Relaxed surfaces of Sr3SbBO3 (P63/mmc)

Miller indices refer to the conventional cell with roughly a = 5.4 Å, c = 13.8 Å. A slab's termination, or an adsorbate's site, needn't be the most stable one. Unless it was free, the lattice is the bulk crystal's, which may come from another functional.

A (10-12) slab (6 B, 18 O, 6 Sb and 18 Sr atoms), relaxed in r2SCAN+rVV10 with the first 20 atoms held:
48
Lattice="5.3256 0 0 0 16.4228 0 0 0 26.7656" pbc="T T F"
Sr 0 13.891 11.434
O 2.663 3.337 11.516
Sr 0 3.251 11.643
Sr 2.663 11.462 11.643
O 0 11.375 11.771
Sr 2.663 0.822 11.853
B 0 10.598 12.915
Sr 2.663 8.17 13.125
O 1.198 10.21 13.488
O 4.128 10.21 13.488
O 1.198 1.912 13.615
O 4.128 1.912 13.615
Sb 0 6.061 13.551
Sb 2.663 14.272 13.551
Sr 2.663 3.952 13.978
B 0 1.524 14.187
Sr 2.663 11.3 15.25
O 0 0.747 15.332
Sr 2.663 0.66 15.459
Sr 0 8.872 15.459
O 0 5.689 7.632
O 2.663 13.748 7.758
Sr 2.663 5.985 7.879
Sr 0 14.228 8.003
Sr 0 3.433 8.19
B 2.663 13.12 8.953
Sr 0 10.737 9.397
O 1.456 12.776 9.602
O 3.87 12.776 9.602
Sb 2.663 8.676 9.695
Sb 0 0.48 9.771
O 1.483 4.482 9.773
O 3.842 4.482 9.773
Sr 0 6.535 10.018
B 2.663 4.09 10.374
O 2.663 8.683 15.589
Sr 0 14.48 15.819
B 2.663 8.01 16.803
Sr 0 5.63 16.969
Sb 0 11.647 17.292
Sb 2.663 3.416 17.392
O 1.441 7.695 17.39
O 3.885 7.695 17.39
O 1.418 15.746 17.653
O 3.908 15.746 17.653
Sr 0 1.516 17.754
B 2.663 15.63 17.804
Sr 0 8.958 18.798

A (10-12) slab (10 B, 30 O, 10 Sb and 30 Sr atoms), relaxed in r2SCAN+rVV10 with the first 30 atoms held:
80
Lattice="5.3256 0 0 0 16.4228 0 0 0 34.4793" pbc="T T F"
O 1.198 7.093 13.488
O 4.128 7.093 13.488
Sr 2.663 9.133 13.85
B 0 6.704 14.06
Sr 2.663 0.058 15.122
O 0 5.928 15.204
Sr 2.663 5.841 15.332
Sr 0 14.052 15.332
Sr 0 3.412 15.541
O 2.663 13.966 15.459
B 2.663 13.189 16.604
Sr 0 10.76 16.813
Sb 0 0.44 17.24
Sb 2.663 8.651 17.24
O 1.465 12.8 17.176
O 3.861 12.8 17.176
O 1.465 4.503 17.303
O 3.861 4.503 17.303
Sr 0 6.543 17.666
B 2.663 4.114 17.876
Sr 0 13.891 18.938
O 2.663 3.337 19.02
Sr 0 3.251 19.148
Sr 2.663 11.462 19.148
O 0 11.375 19.275
Sr 2.663 0.822 19.357
B 0 10.598 20.42
Sr 2.663 8.17 20.629
O 1.198 10.21 20.992
O 4.128 10.21 20.992
O 2.663 2.482 7.621
Sr 0 2.899 7.872
Sr 0 8.379 8.207
B 2.663 1.863 8.824
Sr 0 15.84 9.296
O 1.454 1.53 9.473
O 3.872 1.53 9.473
Sb 0 5.609 9.642
O 1.44 9.566 9.61
O 3.886 9.566 9.61
Sb 2.663 13.806 9.608
Sr 0 11.696 10.021
B 2.663 9.254 10.189
Sr 0 2.635 11.326
O 2.663 8.56 11.392
Sr 2.663 0.225 11.493
O 0 0.137 11.645
Sr 0 8.419 11.611
Sr 2.663 5.998 11.662
B 0 15.786 12.799
Sr 2.663 13.362 12.968
Sb 2.663 3.034 13.418
Sb 0 11.246 13.412
O 1.198 15.406 13.367
O 4.128 15.406 13.367
O 1.198 1.897 21.112
O 4.128 1.897 21.112
Sb 0 6.057 21.067
Sb 2.663 14.269 21.061
Sr 2.663 3.941 21.511
B 0 1.517 21.681
O 0 0.743 22.834
Sr 2.663 11.305 22.818
Sr 0 8.884 22.868
Sr 2.663 0.655 22.986
O 2.663 8.743 23.087
Sr 0 14.668 23.153
B 2.663 8.049 24.29
Sr 0 5.607 24.459
Sb 0 11.694 24.837
Sb 2.663 3.497 24.871
O 1.44 7.737 24.87
O 3.886 7.737 24.87
O 1.454 15.773 25.007
O 3.872 15.773 25.007
Sr 0 1.463 25.184
B 2.663 15.44 25.656
Sr 0 8.924 26.273
Sr 0 14.404 26.608
O 2.663 14.821 26.859
